Relaxed structures: P6/mmm TaB2(0001) on Pmc21 ScAlN2(010) [wurtzite (10-10)]

10 cells of TaB2(0001) on 5 of ScAlN2(010), with [14-50] along [201]; the film is strained by +2.2% and −2.5% in the plane and +0.3% along its normal. The learned potential PET-MAD placed the film on the substrate, for up to three pairs of terminations. DFT then relaxed up to 6 Å on each side of the interface, with the rest of the substrate held and the rest of the film rigid, and the same atoms of each slab alone.

The strained slab of P6/mmm TaB2(0001) alone (80 B and 40 Ta atoms), relaxed in r2SCAN+rVV10:
120
Lattice="-6.6435 4.9339 0 -3.3217 -9.8678 0 0 0 25.6" pbc="T T F"
Ta -4.156 -7.209 7.121
Ta -7.145 -6.222 7.121
Ta -1.83 -5.235 7.121
Ta -4.82 -4.249 7.121
Ta -7.81 -3.262 7.121
Ta -2.495 -2.275 7.121
Ta -5.484 -1.288 7.121
Ta -0.17 -0.302 7.121
Ta -3.159 0.685 7.121
Ta -6.149 1.672 7.121
B -2.938 -8.524 8.632
B -5.928 -7.537 8.632
B -2.384 -6.881 8.632
B -5.373 -5.894 8.632
B -3.603 -5.564 8.632
B -8.363 -4.907 8.632
B -6.592 -4.577 8.632
B -3.048 -3.92 8.632
B -1.277 -3.59 8.632
B -6.037 -2.934 8.632
B -4.267 -2.604 8.632
B -0.723 -1.947 8.632
B -7.257 -1.617 8.632
B -3.712 -0.96 8.632
B -1.942 -0.63 8.632
B -6.702 0.027 8.632
B -4.931 0.357 8.632
B -1.387 1.014 8.632
B -4.377 2 8.632
B -5.596 3.317 8.632
Ta -4.156 -7.209 10.297
Ta -7.145 -6.222 10.297
Ta -1.83 -5.236 10.297
Ta -4.82 -4.249 10.297
Ta -7.81 -3.262 10.297
Ta -2.495 -2.275 10.297
Ta -5.484 -1.288 10.297
Ta -0.169 -0.302 10.297
Ta -3.159 0.685 10.296
Ta -6.149 1.672 10.296
B -2.938 -8.527 11.953
B -5.927 -7.54 11.953
B -2.384 -6.878 11.952
B -5.374 -5.891 11.952
B -3.602 -5.567 11.953
B -8.363 -4.904 11.952
B -6.591 -4.58 11.953
B -3.049 -3.918 11.952
B -1.277 -3.593 11.953
B -6.038 -2.931 11.952
B -4.266 -2.606 11.953
B -0.723 -1.944 11.952
B -7.256 -1.62 11.953
B -3.713 -0.957 11.952
B -1.941 -0.633 11.953
B -6.702 0.029 11.952
B -4.931 0.354 11.953
B -1.388 1.016 11.952
B -4.377 2.003 11.952
B -5.595 3.314 11.953
Ta -4.156 -7.209 13.613
Ta -7.146 -6.222 13.613
Ta -1.831 -5.236 13.613
Ta -4.82 -4.249 13.613
Ta -7.81 -3.262 13.613
Ta -2.495 -2.275 13.613
Ta -5.485 -1.288 13.613
Ta -0.17 -0.302 13.613
Ta -3.159 0.685 13.613
Ta -6.149 1.672 13.613
B -2.938 -8.526 15.256
B -5.928 -7.539 15.256
B -2.385 -6.88 15.256
B -5.375 -5.893 15.256
B -3.602 -5.566 15.256
B -8.364 -4.907 15.256
B -6.592 -4.579 15.256
B -3.05 -3.92 15.256
B -1.277 -3.592 15.256
B -6.039 -2.933 15.256
B -4.267 -2.606 15.256
B -0.724 -1.946 15.256
B -7.256 -1.619 15.256
B -3.714 -0.96 15.256
B -1.941 -0.632 15.256
B -6.703 0.027 15.256
B -4.931 0.355 15.256
B -1.389 1.014 15.256
B -4.378 2.001 15.256
B -5.595 3.315 15.256
Ta -4.155 -7.211 16.897
Ta -7.145 -6.224 16.897
Ta -1.83 -5.237 16.897
Ta -4.82 -4.251 16.897
Ta -7.809 -3.264 16.897
Ta -2.495 -2.277 16.897
Ta -5.484 -1.29 16.897
Ta -0.169 -0.304 16.897
Ta -3.159 0.683 16.897
Ta -6.149 1.67 16.897
B -2.934 -8.525 18.528
B -5.924 -7.538 18.528
B -2.385 -6.885 18.529
B -5.375 -5.898 18.529
B -3.599 -5.564 18.528
B -8.364 -4.911 18.529
B -6.588 -4.578 18.528
B -3.049 -3.925 18.529
B -1.273 -3.591 18.528
B -6.039 -2.938 18.529
B -4.263 -2.604 18.528
B -0.724 -1.951 18.529
B -7.253 -1.617 18.528
B -3.714 -0.964 18.529
B -1.938 -0.63 18.528
B -6.703 0.022 18.529
B -4.927 0.356 18.528
B -1.389 1.009 18.529
B -4.378 1.996 18.529
B -5.592 3.317 18.528

The interface (40 Al, 80 B, 80 N, 40 Sc and 40 Ta atoms), relaxed in r2SCAN+rVV10:
280
Lattice="-6.6435 4.9339 0 -3.3217 -9.8678 0 0 0 50.4" pbc="T T F"
N -6.65 -7.006 7.707
N -3.328 -7.006 7.707
Sc -6.649 -4.965 7.681
Sc -3.328 -4.965 7.681
N -6.65 -2.072 7.707
N -3.328 -2.072 7.707
Sc -6.649 -0.031 7.681
Sc -3.328 -0.031 7.681
N -6.65 2.862 7.707
Sc -6.649 4.903 7.681
Al -4.989 -7.435 8.543
Al -8.311 -2.501 8.543
Al -4.989 -2.501 8.543
Al -1.667 -2.501 8.543
Al -4.989 2.433 8.543
N -8.311 -4.423 8.688
N -4.989 -4.423 8.688
N -1.667 -4.423 8.688
N -4.989 0.511 8.688
N -1.667 0.511 8.688
N -4.988 -6.898 10.358
N -8.31 -1.964 10.358
N -4.988 -1.964 10.358
N -1.666 -1.964 10.358
N -4.988 2.97 10.358
Al -8.309 -5.023 10.478
Al -4.988 -5.023 10.478
Al -8.309 -0.089 10.478
Al -4.988 -0.09 10.478
Al -1.666 -0.089 10.478
N -3.326 -9.559 11.383
Sc -6.647 -7.395 11.43
Sc -3.325 -7.395 11.43
N -6.648 -4.625 11.383
N -3.326 -4.625 11.383
Sc -6.647 -2.461 11.43
Sc -3.325 -2.461 11.43
N -6.648 0.309 11.383
N -3.326 0.309 11.383
Sc -6.647 2.473 11.43
Sc -3.322 -9.865 13.499
N -6.643 -7.093 13.547
N -3.322 -7.093 13.547
Sc -6.644 -4.931 13.499
Sc -3.322 -4.931 13.499
N -6.644 -2.159 13.547
N -3.322 -2.159 13.547
Sc -6.644 0.003 13.499
Sc -3.322 0.003 13.499
N -6.644 2.775 13.547
Al -4.983 -7.493 14.474
Al -8.304 -2.559 14.474
Al -4.983 -2.559 14.474
Al -1.661 -2.559 14.474
Al -4.983 2.375 14.474
N -8.304 -4.437 14.593
N -4.983 -4.437 14.593
N -1.661 -4.437 14.593
N -4.983 0.497 14.593
N -1.661 0.497 14.593
N -4.983 -6.904 16.245
N -8.304 -1.97 16.245
N -4.983 -1.97 16.245
N -1.661 -1.97 16.245
N -4.983 2.964 16.245
Al -8.304 -5.026 16.364
Al -4.983 -5.026 16.364
Al -8.304 -0.092 16.364
Al -4.983 -0.092 16.364
Al -1.661 -0.092 16.364
N -3.322 -9.56 17.291
Sc -6.644 -7.398 17.339
Sc -3.322 -7.398 17.339
N -6.644 -4.626 17.291
N -3.322 -4.626 17.291
Sc -6.644 -2.464 17.339
Sc -3.322 -2.464 17.339
N -6.644 0.308 17.291
N -3.322 0.308 17.291
Sc -6.644 2.47 17.339
Sc -3.322 -9.865 19.415
Sc -6.644 -4.931 19.415
Sc -3.322 -4.931 19.415
Sc -6.644 0.003 19.415
Sc -3.322 0.003 19.415
N -6.643 -7.093 19.462
N -3.322 -7.093 19.462
N -6.644 -2.159 19.462
N -3.322 -2.159 19.462
N -6.644 2.775 19.462
Al -4.983 -7.493 20.39
Al -8.304 -2.559 20.39
Al -4.983 -2.559 20.39
Al -1.661 -2.559 20.39
Al -4.983 2.375 20.39
N -8.304 -4.437 20.509
N -4.983 -4.437 20.509
N -1.661 -4.437 20.509
N -4.983 0.497 20.509
N -1.661 0.497 20.509
N -4.983 -6.904 22.161
N -8.304 -1.97 22.161
N -4.983 -1.97 22.161
N -1.661 -1.97 22.161
N -4.983 2.964 22.161
Al -8.304 -5.026 22.28
Al -4.983 -5.026 22.28
Al -8.304 -0.092 22.28
Al -4.983 -0.092 22.28
Al -1.661 -0.092 22.28
N -3.322 -9.56 23.207
N -6.644 -4.626 23.207
N -3.322 -4.626 23.207
N -6.644 0.308 23.207
N -3.322 0.308 23.207
Sc -6.644 -7.398 23.255
Sc -3.322 -7.398 23.255
Sc -6.644 -2.464 23.255
Sc -3.322 -2.464 23.255
Sc -6.644 2.47 23.255
Sc -6.665 -4.922 25.333
Sc -3.376 -4.946 25.304
N -3.337 -2.15 25.346
Sc -6.643 0.031 25.347
Sc -3.288 -0.006 25.308
Sc -0.009 -0.003 25.345
N -6.642 -7.069 25.353
N -3.336 -7.105 25.367
N -6.648 -2.136 25.37
N -6.665 2.759 25.369
Al -5.002 -7.505 26.278
Al -8.303 -2.566 26.277
Al -1.699 -2.562 26.282
Al -4.982 -2.532 26.285
Al -4.982 2.391 26.275
N -5.015 -4.409 26.438
N -1.743 -4.447 26.371
N -4.913 0.511 26.373
N -8.322 -4.44 26.454
N -1.651 0.486 26.474
N -5.046 -6.876 28.011
N -8.279 -2.038 28.05
N -5.054 3.037 28.019
N -4.87 -1.964 28.053
N -1.723 -1.977 28.055
Al -8.283 -0.17 28.112
Al -5.051 -5.021 28.183
Al -4.909 -0.066 28.167
Al -8.369 -4.962 28.262
Al -1.704 -0.102 28.263
N -6.626 0.279 28.742
Sc -3.353 -7.301 29.094
Sc -6.718 -7.219 29.103
Sc -3.305 -2.665 29.133
Sc -6.683 2.302 29.061
N -3.366 -4.86 29.17
N -6.652 -4.541 29.215
Sc -6.563 -2.213 29.198
N -3.298 0.511 29.201
N -3.398 -9.569 29.253
B -3.525 -5.14 30.724
B -3.186 0.78 30.739
B -6.555 -4.343 30.767
B -0.167 0.079 30.789
B -5.922 -7.277 31.31
B -4.124 -6.844 31.3
B -7.136 -6.016 31.321
B -4.823 -3.881 31.322
B -1.265 -3.274 31.302
B -7.84 -2.89 31.3
B -4.282 -2.25 31.304
B -2.465 -1.96 31.315
B -5.5 -0.956 31.316
B -5.529 3.572 31.277
B -2.911 -8.114 31.378
B -1.767 -4.899 31.379
B -7.253 -1.263 31.351
B -1.906 -0.346 31.374
B -4.973 0.665 31.38
B -6.129 1.963 31.366
Ta -5.379 -5.556 32.843
Ta -8.348 -4.592 32.8
Ta -4.673 -8.546 32.86
Ta -3.057 -3.627 32.913
Ta -6.036 -2.626 32.939
Ta -0.698 -1.602 32.922
Ta -3.685 -0.597 32.91
Ta -2.365 -6.535 32.974
Ta -6.691 0.345 32.996
Ta -4.371 2.302 32.984
B -2.938 -8.2 34.526
B -5.892 -7.211 34.528
B -4.158 -6.888 34.527
B -7.114 -5.901 34.523
B -3.612 -5.231 34.528
B -6.588 -4.256 34.503
B -4.821 -3.926 34.542
B -1.262 -3.253 34.546
B -7.823 -2.946 34.53
B -4.251 -2.28 34.528
B -2.485 -1.952 34.526
B -1.917 -0.308 34.549
B -0.148 0.021 34.502
B -3.123 1 34.528
B -5.557 3.644 34.531
B -1.832 -4.899 34.577
B -7.253 -1.298 34.578
B -5.473 -0.98 34.55
B -4.907 0.667 34.578
B -6.131 1.997 34.576
Ta -4.696 -8.53 36.196
Ta -2.371 -6.557 36.196
Ta -5.361 -5.57 36.196
Ta -8.35 -4.583 36.196
Ta -3.035 -3.596 36.196
Ta -6.025 -2.61 36.196
Ta -0.71 -1.623 36.196
Ta -3.7 -0.636 36.196
Ta -6.689 0.351 36.196
Ta -4.364 2.324 36.196
B -2.924 -8.199 37.856
B -5.914 -7.213 37.856
B -4.142 -6.888 37.856
B -7.132 -5.901 37.856
B -3.589 -5.239 37.856
B -1.817 -4.914 37.856
B -6.578 -4.252 37.856
B -4.806 -3.928 37.856
B -1.264 -3.265 37.856
B -7.796 -2.941 37.856
B -4.253 -2.279 37.856
B -2.481 -1.954 37.856
B -7.243 -1.292 37.856
B -5.471 -0.967 37.856
B -1.928 -0.305 37.856
B -0.156 0.02 37.856
B -4.918 0.682 37.856
B -3.146 1.006 37.856
B -6.135 1.993 37.856
B -5.582 3.642 37.856
Ta -4.698 -8.532 39.516
Ta -2.372 -6.558 39.516
Ta -5.362 -5.571 39.516
Ta -8.351 -4.584 39.516
Ta -3.037 -3.598 39.516
Ta -6.026 -2.611 39.516
Ta -0.712 -1.624 39.516
Ta -3.701 -0.637 39.516
Ta -6.691 0.349 39.516
Ta -4.365 2.323 39.516
B -2.925 -8.201 41.178
B -5.914 -7.214 41.178
B -4.145 -6.888 41.178
B -7.134 -5.901 41.178
B -3.589 -5.241 41.178
B -1.819 -4.914 41.178
B -6.579 -4.254 41.178
B -4.809 -3.928 41.178
B -1.264 -3.267 41.178
B -7.799 -2.941 41.178
B -4.253 -2.28 41.178
B -2.484 -1.954 41.178
B -7.243 -1.293 41.178
B -5.473 -0.967 41.178
B -1.928 -0.307 41.178
B -0.159 0.019 41.178
B -4.918 0.68 41.178
B -3.148 1.006 41.178
B -6.138 1.993 41.178
B -5.582 3.64 41.178
Ta -4.696 -8.53 42.736
Ta -2.371 -6.557 42.736
Ta -5.361 -5.57 42.736
Ta -8.35 -4.583 42.736
Ta -3.035 -3.596 42.736
Ta -6.025 -2.61 42.736
Ta -0.71 -1.623 42.736
Ta -3.7 -0.636 42.736
Ta -6.689 0.351 42.736
Ta -4.364 2.324 42.736

The strained slab of P6/mmm TaB2(0001) alone (80 B and 40 Ta atoms), relaxed in r2SCAN+rVV10:
120
Lattice="-6.6435 4.9339 0 -3.3217 -9.8678 0 0 0 25.6" pbc="T T F"
B -2.935 -8.198 7.073
B -5.925 -7.211 7.073
B -4.154 -6.885 7.073
B -7.144 -5.898 7.073
B -3.599 -5.238 7.073
B -1.829 -4.912 7.073
B -6.589 -4.251 7.073
B -4.819 -3.925 7.073
B -1.274 -3.264 7.073
B -7.808 -2.938 7.073
B -4.264 -2.277 7.073
B -2.494 -1.952 7.073
B -7.253 -1.291 7.073
B -5.483 -0.965 7.073
B -1.938 -0.304 7.073
B -0.168 0.022 7.073
B -4.928 0.683 7.073
B -3.158 1.009 7.073
B -6.147 1.996 7.073
B -5.592 3.643 7.073
Ta -4.707 -8.528 8.729
Ta -2.382 -6.555 8.729
Ta -5.372 -5.568 8.729
Ta -8.361 -4.581 8.729
Ta -3.046 -3.595 8.729
Ta -6.036 -2.608 8.729
Ta -0.721 -1.621 8.729
Ta -3.711 -0.634 8.729
Ta -6.7 0.353 8.729
Ta -4.375 2.326 8.729
B -2.933 -8.2 10.339
B -5.923 -7.213 10.339
B -4.156 -6.884 10.339
B -7.146 -5.897 10.339
B -3.598 -5.239 10.339
B -1.831 -4.91 10.339
B -6.587 -4.252 10.339
B -4.821 -3.923 10.339
B -1.272 -3.266 10.339
B -7.81 -2.937 10.339
B -4.262 -2.279 10.339
B -2.495 -1.95 10.339
B -7.252 -1.292 10.339
B -5.485 -0.963 10.339
B -1.937 -0.305 10.339
B -0.17 0.024 10.339
B -4.926 0.681 10.339
B -3.16 1.01 10.339
B -6.149 1.997 10.339
B -5.591 3.642 10.339
Ta -4.707 -8.528 11.988
Ta -2.382 -6.555 11.988
Ta -5.372 -5.568 11.988
Ta -8.361 -4.581 11.988
Ta -3.047 -3.594 11.988
Ta -6.036 -2.608 11.988
Ta -0.721 -1.621 11.988
Ta -3.711 -0.634 11.988
Ta -6.701 0.353 11.988
Ta -4.375 2.326 11.988
B -2.936 -8.197 13.648
B -5.925 -7.211 13.648
B -4.154 -6.886 13.648
B -7.143 -5.899 13.648
B -3.6 -5.237 13.648
B -1.828 -4.912 13.648
B -6.59 -4.25 13.648
B -4.818 -3.926 13.648
B -1.275 -3.263 13.648
B -7.807 -2.939 13.648
B -4.264 -2.277 13.648
B -2.493 -1.952 13.648
B -7.254 -1.29 13.648
B -5.482 -0.965 13.648
B -1.939 -0.303 13.648
B -0.167 0.021 13.648
B -4.929 0.684 13.648
B -3.157 1.008 13.648
B -6.147 1.995 13.648
B -5.593 3.644 13.648
Ta -4.709 -8.53 15.307
Ta -2.384 -6.556 15.307
Ta -5.373 -5.569 15.307
Ta -8.363 -4.582 15.307
Ta -3.048 -3.596 15.307
Ta -6.038 -2.609 15.307
Ta -0.723 -1.622 15.307
Ta -3.712 -0.635 15.307
Ta -6.702 0.351 15.307
Ta -4.377 2.325 15.307
B -2.936 -8.199 16.97
B -5.925 -7.212 16.97
B -4.156 -6.886 16.97
B -7.146 -5.899 16.97
B -3.6 -5.239 16.97
B -1.831 -4.912 16.97
B -6.59 -4.252 16.97
B -4.82 -3.926 16.97
B -1.275 -3.265 16.97
B -7.81 -2.939 16.97
B -4.264 -2.278 16.97
B -2.495 -1.952 16.97
B -7.254 -1.291 16.97
B -5.485 -0.965 16.97
B -1.939 -0.305 16.97
B -0.17 0.021 16.97
B -4.929 0.682 16.97
B -3.16 1.008 16.97
B -6.149 1.995 16.97
B -5.593 3.642 16.97
Ta -4.708 -8.528 18.528
Ta -2.382 -6.555 18.528
Ta -5.372 -5.568 18.528
Ta -8.362 -4.581 18.528
Ta -3.047 -3.594 18.528
Ta -6.036 -2.608 18.528
Ta -0.722 -1.621 18.528
Ta -3.711 -0.634 18.528
Ta -6.701 0.353 18.528
Ta -4.375 2.326 18.528
